Relaxed structures from a DFT study of Cu at the coincidence interface of Al(111) with Ti-terminated TiN(111)

They can include metastable forms and reference structures, such as a clean host or a free molecule. Learned potentials proposed many of the starting structures, and made any amorphous part.

A slab (Al77N36Ti48, net moment 7.2 μB), relaxed in r2SCAN with the first 37 atoms held:
161
Lattice="9.8873 2.4465 0 -7.0623 7.3394 0 0 0 34.39" pbc="T T F"
N 0.51 1.651 12.613
N 8.289 2.085 12.632
N -2.309 2.472 12.582
N 5.453 2.889 12.619
N 2.589 3.69 12.619
N -0.232 4.516 12.582
N -3.04 5.293 12.582
N 4.727 5.708 12.613
N -5.85 6.095 12.632
N 1.868 6.548 12.632
N -0.93 7.368 12.613
N -3.735 8.148 12.619
Ti 4.965 1.277 13.782
Ti 2.176 2.038 13.782
Ti -0.648 2.907 13.762
Ti 7.121 3.331 13.797
Ti -3.494 3.637 13.762
Ti 4.229 4.073 13.782
Ti 1.372 4.914 13.797
Ti -1.438 5.737 13.762
Ti -4.186 6.482 13.797
Ti 3.514 6.868 13.76
Ti -6.95 7.361 13.76
Ti 0.68 7.838 13.76
Al 3.79 2.463 16.039
Al 6.525 2.105 16.068
Al -1.913 2.465 16.087
Al 0.879 2.618 16.066
Al -0.423 4.862 16.087
Al 5.38 4.905 16.066
Al -3.244 4.954 16.087
Al 2.732 5.011 16.068
Al -1.952 7.204 16.066
Al -4.95 7.612 16.068
Al 9.144 2.447 16.217
Al 1.126 7.108 16.217
Al 3.923 7.62 16.217
Ti 0.024 0.018 6.502
Ti 4.966 1.243 6.5
Ti 2.143 2.056 6.5
Ti -0.682 2.872 6.501
Ti 7.084 3.28 6.501
Ti -3.509 3.687 6.501
Ti 4.259 4.094 6.5
Ti 1.436 4.91 6.501
Ti -1.39 5.728 6.501
Ti -4.214 6.543 6.501
Ti 3.553 6.948 6.502
Ti 0.728 7.766 6.502
N 1.673 0.423 7.645
N -1.152 1.24 7.643
N 6.616 1.651 7.645
N 3.79 2.464 7.646
N 0.965 3.279 7.644
N -1.86 4.095 7.641
N 5.908 4.502 7.644
N -4.687 4.908 7.643
N 3.081 5.317 7.645
N 0.258 6.135 7.643
N -2.567 6.949 7.644
N 2.377 8.172 7.644
Ti 3.319 0.832 8.864
Ti 0.497 1.647 8.862
Ti 8.265 2.057 8.863
Ti -2.329 2.462 8.86
Ti 5.438 2.871 8.864
Ti 2.612 3.687 8.865
Ti -0.212 4.505 8.861
Ti -3.04 5.316 8.86
Ti 4.729 5.723 8.862
Ti -5.863 6.13 8.863
Ti 1.904 6.543 8.864
Ti -0.92 7.359 8.862
N 0.029 0.014 10.134
N 4.968 1.245 10.135
N 2.145 2.052 10.135
N -0.679 2.871 10.124
N 7.09 3.282 10.13
N -3.511 3.683 10.124
N 4.256 4.093 10.135
N 1.431 4.912 10.131
N -1.391 5.729 10.124
N -4.214 6.536 10.131
N 3.549 6.945 10.134
N 0.729 7.77 10.134
Ti -1.146 1.236 11.402
Ti 6.62 1.66 11.4
Ti 3.79 2.462 11.402
Ti 0.968 3.274 11.398
Ti -1.86 4.094 11.385
Ti 5.904 4.5 11.397
Ti -4.693 4.904 11.402
Ti 3.07 5.315 11.4
Ti 0.258 6.141 11.403
Ti -2.565 6.952 11.397
Ti -5.383 7.753 11.4
Ti 2.377 8.171 11.407
Al -0.46 1.646 18.427
Al 5.18 1.635 18.418
Al 2.375 1.673 18.417
Al -1.86 4.095 18.413
Al 0.997 4.099 18.4
Al 3.814 4.094 18.42
Al 6.605 4.073 18.407
Al -0.442 6.527 18.424
Al -3.293 6.563 18.404
Al 5.212 6.564 18.429
Al 2.428 6.54 18.482
Al -6.114 6.589 18.482
Al 0.929 8.954 18.481
Al -0.45 3.285 20.706
Al 2.375 3.29 20.73
Al 5.193 3.287 20.726
Al 8.011 3.286 20.724
Al -4.682 5.742 20.731
Al -1.874 5.736 20.707
Al 0.957 5.729 20.726
Al 3.801 5.732 20.743
Al 6.612 5.729 20.703
Al -3.288 8.185 20.734
Al -0.477 8.176 20.744
Al 0.96 0.85 20.752
Al 2.371 8.18 20.756
Al -1.873 2.486 23.029
Al 3.775 2.49 23.044
Al 6.591 2.491 23.03
Al 9.414 2.492 23.05
Al -3.287 4.924 23.046
Al -0.467 4.921 23.035
Al 2.368 4.937 23.031
Al 5.192 4.937 23.021
Al -1.89 7.37 23.049
Al 0.934 7.381 23.034
Al 3.77 7.388 23.044
Al 0.955 2.489 23.05
Al -4.704 7.377 23.071
Al 5.159 1.649 25.331
Al -0.454 1.676 25.338
Al 1.023 4.123 25.328
Al 3.809 4.176 25.335
Al -0.502 6.497 25.328
Al 2.33 6.628 25.311
Al 5.181 6.593 25.336
Al 0.864 9.009 25.345
Al 2.391 1.684 25.372
Al -1.839 4.07 25.37
Al 6.596 4.126 25.352
Al -3.319 6.529 25.376
Al -6.166 6.61 25.379
Al 0.979 1.17 27.694
Al -1.794 2.264 27.68
Al 6.287 2.506 27.675
Al 2.888 3.267 27.71
Al 5.21 5.151 27.665
Al -2.348 5.288 27.744
Al -5.074 5.651 27.703
Al -3.132 8.029 27.688
Al 2.051 8.83 27.755
Al 0.217 4.226 27.863
Al 2.513 6.036 27.902
Al -0.186 7.116 27.901

A slab (Al76CuN36Ti48, net moment 7.2 μB), relaxed in r2SCAN with the first 37 atoms held:
161
Lattice="9.8873 2.4465 0 -7.0623 7.3394 0 0 0 34.39" pbc="T T F"
N 0.51 1.651 12.613
N 8.289 2.085 12.632
N -2.309 2.472 12.582
N 5.453 2.889 12.619
N 2.589 3.69 12.619
N -0.232 4.516 12.582
N -3.04 5.293 12.582
N 4.727 5.708 12.613
N -5.85 6.095 12.632
N 1.868 6.548 12.632
N -0.93 7.368 12.613
N -3.735 8.148 12.619
Ti 4.965 1.277 13.782
Ti 2.176 2.038 13.782
Ti -0.648 2.907 13.762
Ti 7.121 3.331 13.797
Ti -3.494 3.637 13.762
Ti 4.229 4.073 13.782
Ti 1.372 4.914 13.797
Ti -1.438 5.737 13.762
Ti -4.186 6.482 13.797
Ti 3.514 6.868 13.76
Ti -6.95 7.361 13.76
Ti 0.68 7.838 13.76
Al 3.79 2.463 16.039
Al 6.525 2.105 16.068
Al -1.913 2.465 16.087
Al 0.879 2.618 16.066
Al -0.423 4.862 16.087
Al 5.38 4.905 16.066
Al -3.244 4.954 16.087
Al 2.732 5.011 16.068
Al -1.952 7.204 16.066
Al -4.95 7.612 16.068
Al 9.144 2.447 16.217
Al 1.126 7.108 16.217
Al 3.923 7.62 16.217
Ti 0.023 0.018 6.502
Ti 4.966 1.243 6.5
Ti 2.142 2.056 6.5
Ti -0.683 2.872 6.501
Ti 7.083 3.28 6.501
Ti -3.51 3.687 6.501
Ti 4.258 4.095 6.5
Ti 1.435 4.91 6.501
Ti -1.39 5.728 6.501
Ti -4.214 6.543 6.501
Ti 3.553 6.949 6.502
Ti 0.727 7.766 6.502
N 1.672 0.423 7.645
N -1.153 1.24 7.643
N 6.615 1.65 7.645
N 3.789 2.464 7.647
N 0.965 3.279 7.644
N -1.861 4.095 7.641
N 5.907 4.502 7.644
N -4.687 4.908 7.643
N 3.08 5.317 7.645
N 0.257 6.135 7.643
N -2.567 6.949 7.644
N 2.376 8.172 7.644
Ti 3.318 0.832 8.865
Ti 0.496 1.647 8.862
Ti 8.265 2.056 8.863
Ti -2.329 2.462 8.86
Ti 5.438 2.871 8.865
Ti 2.612 3.687 8.865
Ti -0.213 4.505 8.86
Ti -3.041 5.317 8.86
Ti 4.729 5.723 8.862
Ti -5.864 6.13 8.863
Ti 1.904 6.543 8.864
Ti -0.92 7.359 8.862
N 0.029 0.014 10.134
N 4.968 1.244 10.135
N 2.145 2.052 10.135
N -0.679 2.871 10.125
N 7.089 3.282 10.131
N -3.511 3.683 10.125
N 4.256 4.093 10.135
N 1.431 4.912 10.131
N -1.392 5.729 10.125
N -4.214 6.536 10.131
N 3.549 6.945 10.134
N 0.728 7.77 10.134
Ti -1.146 1.236 11.402
Ti 6.62 1.66 11.4
Ti 3.79 2.463 11.402
Ti 0.968 3.274 11.397
Ti -1.861 4.094 11.384
Ti 5.903 4.5 11.397
Ti -4.693 4.903 11.402
Ti 3.07 5.315 11.401
Ti 0.258 6.141 11.402
Ti -2.565 6.953 11.397
Ti -5.383 7.752 11.4
Ti 2.377 8.171 11.407
Al -0.463 1.643 18.436
Al 5.18 1.633 18.418
Al 2.37 1.667 18.422
Al -1.864 4.098 18.421
Al 0.989 4.097 18.411
Al 3.809 4.088 18.421
Al 6.604 4.072 18.416
Al -0.444 6.525 18.428
Al -3.29 6.558 18.414
Al 5.212 6.555 18.431
Al 2.426 6.533 18.484
Al -6.108 6.588 18.486
Al 0.931 8.951 18.486
Al -0.456 3.287 20.709
Al 2.37 3.285 20.739
Al 5.189 3.278 20.733
Al 8.012 3.282 20.733
Al -4.683 5.731 20.746
Al -1.877 5.728 20.726
Al 0.953 5.723 20.738
Al 3.793 5.72 20.749
Al 6.61 5.727 20.721
Al -3.289 8.177 20.746
Al 0.954 0.845 20.761
Al -0.474 8.166 20.756
Al 2.365 8.174 20.761
Al -1.884 2.484 23.041
Al 0.947 2.466 23.045
Al 3.766 2.481 23.04
Al -0.459 4.917 23.03
Al 3.767 7.361 23.034
Al 6.585 2.478 23.052
Al 9.425 2.49 23.065
Al -3.282 4.94 23.069
Al 2.345 4.913 23.054
Al 5.187 4.933 23.053
Al -4.677 7.352 23.069
Al -1.901 7.353 23.064
Al 0.929 7.364 23.054
Al 2.369 1.633 25.329
Al 5.154 1.621 25.316
Al 3.761 4.104 25.333
Al 6.586 4.121 25.339
Cu -3.296 6.522 25.264
Al -0.521 6.548 25.333
Al -6.099 6.563 25.332
Al 2.359 6.552 25.331
Al 5.211 6.608 25.337
Al 0.936 9.007 25.333
Al -0.474 1.698 25.366
Al -1.886 4.131 25.353
Al 0.908 4.1 25.359
Al 0.912 0.875 27.634
Al 2.323 3.281 27.626
Al 5.141 3.27 27.637
Al 7.994 3.287 27.643
Al 0.926 5.739 27.624
Al 6.615 5.731 27.639
Al -4.73 5.796 27.606
Al -1.943 5.752 27.588
Al 3.827 5.75 27.634
Al -3.295 8.137 27.576
Al -0.479 8.199 27.648
Al 2.341 8.145 27.652

A slab (Al77N36Ti48, net moment 7.2 μB), relaxed in r2SCAN with the first 37 atoms held:
161
Lattice="9.8873 2.4465 0 -7.0623 7.3394 0 0 0 34.39" pbc="T T F"
N 0.51 1.651 12.613
N 8.289 2.085 12.632
N -2.309 2.472 12.582
N 5.453 2.889 12.619
N 2.589 3.69 12.619
N -0.232 4.516 12.582
N -3.04 5.293 12.582
N 4.727 5.708 12.613
N -5.85 6.095 12.632
N 1.868 6.548 12.632
N -0.93 7.368 12.613
N -3.735 8.148 12.619
Ti 4.965 1.277 13.782
Ti 2.176 2.038 13.782
Ti -0.648 2.907 13.762
Ti 7.121 3.331 13.797
Ti -3.494 3.637 13.762
Ti 4.229 4.073 13.782
Ti 1.372 4.914 13.797
Ti -1.438 5.737 13.762
Ti -4.186 6.482 13.797
Ti 3.514 6.868 13.76
Ti -6.95 7.361 13.76
Ti 0.68 7.838 13.76
Al 3.79 2.463 16.039
Al 6.525 2.105 16.068
Al -1.913 2.465 16.087
Al 0.879 2.618 16.066
Al -0.423 4.862 16.087
Al 5.38 4.905 16.066
Al -3.244 4.954 16.087
Al 2.732 5.011 16.068
Al -1.952 7.204 16.066
Al -4.95 7.612 16.068
Al 9.144 2.447 16.217
Al 1.126 7.108 16.217
Al 3.923 7.62 16.217
Ti 0.024 0.018 6.502
Ti 4.966 1.243 6.5
Ti 2.143 2.056 6.5
Ti -0.682 2.872 6.5
Ti 7.084 3.28 6.501
Ti -3.509 3.687 6.5
Ti 4.259 4.095 6.5
Ti 1.436 4.909 6.501
Ti -1.389 5.728 6.5
Ti -4.214 6.543 6.501
Ti 3.554 6.949 6.502
Ti 0.728 7.766 6.502
N 1.673 0.423 7.645
N -1.152 1.24 7.643
N 6.616 1.65 7.645
N 3.79 2.464 7.646
N 0.965 3.279 7.644
N -1.86 4.095 7.641
N 5.908 4.502 7.644
N -4.687 4.908 7.643
N 3.081 5.317 7.645
N 0.258 6.135 7.643
N -2.567 6.949 7.644
N 2.377 8.172 7.644
Ti 3.319 0.832 8.864
Ti 0.497 1.647 8.862
Ti 8.265 2.056 8.863
Ti -2.329 2.462 8.86
Ti 5.438 2.871 8.864
Ti 2.612 3.687 8.864
Ti -0.212 4.505 8.86
Ti -3.04 5.317 8.86
Ti 4.729 5.723 8.862
Ti -5.863 6.13 8.863
Ti 1.904 6.543 8.863
Ti -0.919 7.359 8.862
N 0.029 0.014 10.134
N 4.968 1.244 10.135
N 2.145 2.052 10.135
N -0.679 2.871 10.124
N 7.09 3.282 10.13
N -3.511 3.683 10.124
N 4.256 4.093 10.135
N 1.431 4.912 10.131
N -1.391 5.729 10.124
N -4.214 6.536 10.131
N 3.549 6.945 10.134
N 0.729 7.77 10.134
Ti -1.146 1.236 11.402
Ti 6.62 1.66 11.4
Ti 3.79 2.463 11.402
Ti 0.968 3.274 11.397
Ti -1.86 4.094 11.385
Ti 5.904 4.5 11.397
Ti -4.692 4.904 11.402
Ti 3.07 5.315 11.4
Ti 0.258 6.141 11.402
Ti -2.565 6.953 11.397
Ti -5.383 7.752 11.4
Ti 2.377 8.171 11.406
Al -0.462 1.647 18.43
Al 5.184 1.636 18.419
Al 2.373 1.673 18.419
Al -1.861 4.096 18.418
Al 0.992 4.099 18.408
Al 3.811 4.091 18.422
Al 6.605 4.075 18.412
Al -0.438 6.524 18.428
Al -3.287 6.56 18.405
Al 5.212 6.556 18.428
Al 2.426 6.534 18.482
Al -6.108 6.59 18.483
Al 0.934 8.954 18.483
Al -0.452 3.292 20.709
Al 2.373 3.294 20.74
Al 5.192 3.283 20.733
Al 8.015 3.287 20.73
Al -4.68 5.734 20.729
Al -1.873 5.731 20.714
Al 0.954 5.727 20.739
Al 3.796 5.725 20.75
Al 6.614 5.728 20.715
Al -3.286 8.186 20.732
Al -0.469 8.172 20.749
Al 0.954 0.853 20.753
Al 2.369 8.178 20.761
Al -1.881 2.487 23.038
Al 0.942 2.484 23.04
Al 3.765 2.481 23.046
Al 6.594 2.491 23.047
Al -3.28 4.927 23.048
Al -0.464 4.932 23.038
Al 5.187 4.93 23.047
Al -4.7 7.375 23.043
Al -1.878 7.374 23.045
Al 0.946 7.373 23.048
Al 3.78 7.374 23.042
Al 9.422 2.501 23.058
Al 2.348 4.92 23.055
Al 2.349 1.672 25.344
Al 5.178 1.672 25.331
Al 3.759 4.116 25.34
Al 6.594 4.127 25.342
Al -6.132 6.57 25.344
Al -3.296 6.557 25.34
Al -0.47 6.568 25.345
Al 2.36 6.557 25.343
Al 5.192 6.572 25.346
Al 0.944 9.024 25.337
Al -0.473 1.707 25.371
Al -1.864 4.114 25.366
Al 0.916 4.111 25.37
Al 2.335 3.305 27.648
Al 0.919 0.889 27.652
Al 5.149 3.296 27.659
Al 8 3.308 27.655
Al -1.883 5.743 27.656
Al 0.934 5.741 27.656
Al -4.754 5.795 27.661
Al 3.811 5.757 27.66
Al 6.61 5.756 27.654
Al -3.29 8.181 27.651
Al -0.48 8.218 27.666
Al 2.33 8.158 27.672

A slab (Al76CuN36Ti48, net moment 7.2 μB), relaxed in r2SCAN with the first 37 atoms held:
161
Lattice="9.8873 2.4465 0 -7.0623 7.3394 0 0 0 34.39" pbc="T T F"
N 0.51 1.651 12.613
N 8.289 2.085 12.632
N -2.309 2.472 12.582
N 5.453 2.889 12.619
N 2.589 3.69 12.619
N -0.232 4.516 12.582
N -3.04 5.293 12.582
N 4.727 5.708 12.613
N -5.85 6.095 12.632
N 1.868 6.548 12.632
N -0.93 7.368 12.613
N -3.735 8.148 12.619
Ti 4.965 1.277 13.782
Ti 2.176 2.038 13.782
Ti -0.648 2.907 13.762
Ti 7.121 3.331 13.797
Ti -3.494 3.637 13.762
Ti 4.229 4.073 13.782
Ti 1.372 4.914 13.797
Ti -1.438 5.737 13.762
Ti -4.186 6.482 13.797
Ti 3.514 6.868 13.76
Ti -6.95 7.361 13.76
Ti 0.68 7.838 13.76
Al 3.79 2.463 16.039
Al 6.525 2.105 16.068
Al -1.913 2.465 16.087
Al 0.879 2.618 16.066
Al -0.423 4.862 16.087
Al 5.38 4.905 16.066
Al -3.244 4.954 16.087
Al 2.732 5.011 16.068
Al -1.952 7.204 16.066
Al -4.95 7.612 16.068
Al 9.144 2.447 16.217
Al 1.126 7.108 16.217
Al 3.923 7.62 16.217
Ti 0.024 0.018 6.502
Ti 4.966 1.243 6.5
Ti 2.143 2.056 6.5
Ti -0.682 2.871 6.501
Ti 7.084 3.28 6.501
Ti -3.509 3.687 6.501
Ti 4.259 4.094 6.5
Ti 1.436 4.91 6.502
Ti -1.39 5.728 6.501
Ti -4.214 6.543 6.502
Ti 3.553 6.948 6.503
Ti 0.728 7.766 6.503
N 1.672 0.423 7.645
N -1.152 1.24 7.643
N 6.615 1.65 7.645
N 3.79 2.463 7.647
N 0.965 3.279 7.644
N -1.86 4.094 7.641
N 5.908 4.502 7.644
N -4.687 4.908 7.643
N 3.081 5.317 7.645
N 0.258 6.135 7.643
N -2.567 6.949 7.644
N 2.377 8.172 7.644
Ti 3.319 0.832 8.865
Ti 0.497 1.647 8.862
Ti 8.265 2.056 8.864
Ti -2.329 2.462 8.86
Ti 5.438 2.871 8.864
Ti 2.612 3.687 8.865
Ti -0.212 4.505 8.861
Ti -3.04 5.316 8.861
Ti 4.729 5.723 8.862
Ti -5.863 6.13 8.864
Ti 1.904 6.543 8.864
Ti -0.919 7.359 8.862
N 0.029 0.014 10.134
N 4.968 1.244 10.135
N 2.145 2.052 10.135
N -0.679 2.871 10.125
N 7.089 3.282 10.131
N -3.511 3.683 10.125
N 4.256 4.093 10.135
N 1.431 4.911 10.131
N -1.391 5.729 10.125
N -4.214 6.536 10.131
N 3.549 6.945 10.134
N 0.729 7.77 10.134
Ti -1.146 1.236 11.402
Ti 6.62 1.66 11.4
Ti 3.79 2.462 11.402
Ti 0.968 3.274 11.398
Ti -1.86 4.094 11.385
Ti 5.904 4.5 11.397
Ti -4.692 4.904 11.402
Ti 3.07 5.315 11.4
Ti 0.258 6.141 11.403
Ti -2.565 6.953 11.397
Ti -5.383 7.752 11.4
Ti 2.377 8.171 11.407
Al 5.176 1.639 18.419
Al -0.466 1.652 18.435
Al 2.368 1.673 18.423
Al -1.863 4.098 18.423
Al 0.989 4.099 18.408
Al 3.804 4.092 18.421
Al 6.598 4.075 18.42
Al -0.447 6.533 18.426
Al -3.296 6.565 18.407
Al 5.205 6.561 18.436
Al 2.423 6.537 18.486
Al -6.113 6.593 18.486
Al 0.932 8.959 18.487
Al -0.457 3.293 20.726
Al 2.367 3.292 20.748
Al 5.184 3.283 20.74
Al 8.006 3.291 20.738
Al -4.69 5.743 20.735
Al -1.88 5.736 20.713
Al 0.949 5.727 20.735
Al 6.605 5.73 20.713
Al -3.294 8.191 20.743
Al -0.48 8.175 20.75
Al 0.951 0.857 20.762
Al 3.792 5.73 20.755
Al 2.368 8.179 20.761
Al -1.877 2.48 23.041
Al 9.41 2.482 23.036
Al -3.289 4.939 23.044
Al 2.353 4.936 23.042
Al 5.172 4.926 23.049
Al -1.879 7.375 23.044
Al 0.938 7.375 23.043
Al 0.96 2.475 23.063
Al 3.741 2.478 23.071
Al 6.575 2.501 23.062
Al -0.474 4.915 23.053
Al -4.704 7.404 23.069
Al 3.785 7.381 23.058
Cu 2.344 1.68 25.232
Al -0.433 1.678 25.334
Al 5.136 1.674 25.327
Al 0.948 4.092 25.329
Al 3.74 4.085 25.33
Al -6.107 6.598 25.331
Al -3.325 6.606 25.335
Al -0.482 6.555 25.339
Al 2.363 6.571 25.34
Al 0.925 9.02 25.337
Al -1.905 4.11 25.364
Al 6.593 4.146 25.364
Al 5.197 6.556 25.365
Al 0.975 0.863 27.595
Al -0.495 3.314 27.64
Al 2.32 3.261 27.589
Al 5.181 3.315 27.64
Al 7.992 3.329 27.633
Al -4.727 5.742 27.641
Al -1.915 5.74 27.641
Al 3.786 5.738 27.634
Al 0.991 5.752 27.638
Al -3.335 8.237 27.599
Al -0.512 8.153 27.644
Al 2.317 8.245 27.643

A slab (Al77N36Ti48, net moment 7.2 μB), relaxed in r2SCAN with the first 37 atoms held:
161
Lattice="9.8873 2.4465 0 -7.0623 7.3394 0 0 0 34.39" pbc="T T F"
N 0.51 1.651 12.613
N 8.289 2.085 12.632
N -2.309 2.472 12.582
N 5.453 2.889 12.619
N 2.589 3.69 12.619
N -0.232 4.516 12.582
N -3.04 5.293 12.582
N 4.727 5.708 12.613
N -5.85 6.095 12.632
N 1.868 6.548 12.632
N -0.93 7.368 12.613
N -3.735 8.148 12.619
Ti 4.965 1.277 13.782
Ti 2.176 2.038 13.782
Ti -0.648 2.907 13.762
Ti 7.121 3.331 13.797
Ti -3.494 3.637 13.762
Ti 4.229 4.073 13.782
Ti 1.372 4.914 13.797
Ti -1.438 5.737 13.762
Ti -4.186 6.482 13.797
Ti 3.514 6.868 13.76
Ti -6.95 7.361 13.76
Ti 0.68 7.838 13.76
Al 3.79 2.463 16.039
Al 6.525 2.105 16.068
Al -1.913 2.465 16.087
Al 0.879 2.618 16.066
Al -0.423 4.862 16.087
Al 5.38 4.905 16.066
Al -3.244 4.954 16.087
Al 2.732 5.011 16.068
Al -1.952 7.204 16.066
Al -4.95 7.612 16.068
Al 9.144 2.447 16.217
Al 1.126 7.108 16.217
Al 3.923 7.62 16.217
Ti 0.024 0.018 6.501
Ti 4.966 1.243 6.499
Ti 2.143 2.056 6.5
Ti -0.682 2.872 6.5
Ti 7.084 3.281 6.501
Ti -3.509 3.687 6.5
Ti 4.259 4.094 6.499
Ti 1.436 4.91 6.501
Ti -1.39 5.728 6.5
Ti -4.214 6.543 6.501
Ti 3.554 6.948 6.502
Ti 0.728 7.766 6.502
N 1.672 0.423 7.645
N -1.152 1.24 7.642
N 6.616 1.651 7.645
N 3.79 2.463 7.646
N 0.965 3.279 7.644
N -1.86 4.094 7.641
N 5.908 4.502 7.644
N -4.687 4.908 7.643
N 3.081 5.317 7.645
N 0.258 6.136 7.642
N -2.567 6.949 7.644
N 2.377 8.172 7.643
Ti 3.319 0.832 8.864
Ti 0.497 1.647 8.862
Ti 8.265 2.057 8.863
Ti -2.329 2.462 8.86
Ti 5.438 2.871 8.864
Ti 2.612 3.687 8.864
Ti -0.212 4.505 8.86
Ti -3.04 5.317 8.86
Ti 4.729 5.723 8.862
Ti -5.863 6.13 8.863
Ti 1.904 6.543 8.863
Ti -0.919 7.359 8.862
N 0.029 0.014 10.134
N 4.968 1.245 10.135
N 2.145 2.052 10.135
N -0.679 2.871 10.124
N 7.09 3.282 10.13
N -3.511 3.683 10.124
N 4.256 4.093 10.135
N 1.431 4.912 10.13
N -1.391 5.729 10.124
N -4.214 6.536 10.131
N 3.549 6.945 10.134
N 0.729 7.77 10.134
Ti -1.146 1.236 11.402
Ti 6.62 1.66 11.4
Ti 3.79 2.462 11.402
Ti 0.968 3.274 11.397
Ti -1.86 4.094 11.385
Ti 5.904 4.5 11.397
Ti -4.692 4.904 11.402
Ti 3.07 5.315 11.4
Ti 0.258 6.141 11.402
Ti -2.565 6.953 11.397
Ti -5.383 7.753 11.4
Ti 2.377 8.171 11.406
Al 5.18 1.634 18.418
Al -0.468 1.653 18.432
Al 2.369 1.672 18.417
Al -1.863 4.097 18.419
Al 0.99 4.1 18.404
Al 3.807 4.093 18.421
Al 6.6 4.073 18.415
Al -0.443 6.529 18.425
Al -3.292 6.558 18.406
Al 5.207 6.559 18.43
Al 2.425 6.536 18.485
Al -6.113 6.589 18.484
Al 0.934 8.956 18.486
Al 0.951 0.856 20.749
Al -0.457 3.295 20.718
Al 2.368 3.292 20.734
Al 5.19 3.282 20.732
Al 8.006 3.288 20.736
Al -4.688 5.736 20.73
Al -1.878 5.732 20.713
Al 0.951 5.726 20.735
Al 6.607 5.728 20.707
Al -3.291 8.187 20.731
Al 3.794 5.728 20.755
Al -0.478 8.172 20.75
Al 2.371 8.177 20.762
Al -1.884 2.483 23.036
Al 0.934 2.485 23.043
Al 3.761 2.49 23.05
Al 9.419 2.484 23.042
Al -3.289 4.93 23.039
Al 2.351 4.929 23.049
Al 5.177 4.931 23.043
Al -4.703 7.376 23.047
Al -1.885 7.378 23.048
Al 0.942 7.376 23.042
Al 6.587 2.502 23.058
Al -0.481 4.922 23.05
Al 3.781 7.371 23.053
Al -0.477 1.677 25.346
Al 2.344 1.679 25.331
Al 5.175 1.683 25.338
Al 0.922 4.123 25.34
Al 3.76 4.122 25.341
Al -6.121 6.564 25.341
Al -3.302 6.571 25.345
Al -0.48 6.56 25.343
Al 2.357 6.574 25.345
Al 0.926 9.017 25.341
Al -1.91 4.111 25.366
Al 6.591 4.151 25.369
Al 5.202 6.554 25.371
Al 3.782 5.757 27.65
Al 0.94 0.85 27.659
Al -0.497 3.31 27.652
Al 2.318 3.298 27.65
Al 5.172 3.32 27.656
Al 7.976 3.324 27.651
Al -1.901 5.738 27.655
Al -4.721 5.754 27.655
Al 0.982 5.764 27.66
Al -3.308 8.223 27.659
Al -0.504 8.157 27.664
Al 2.309 8.242 27.666
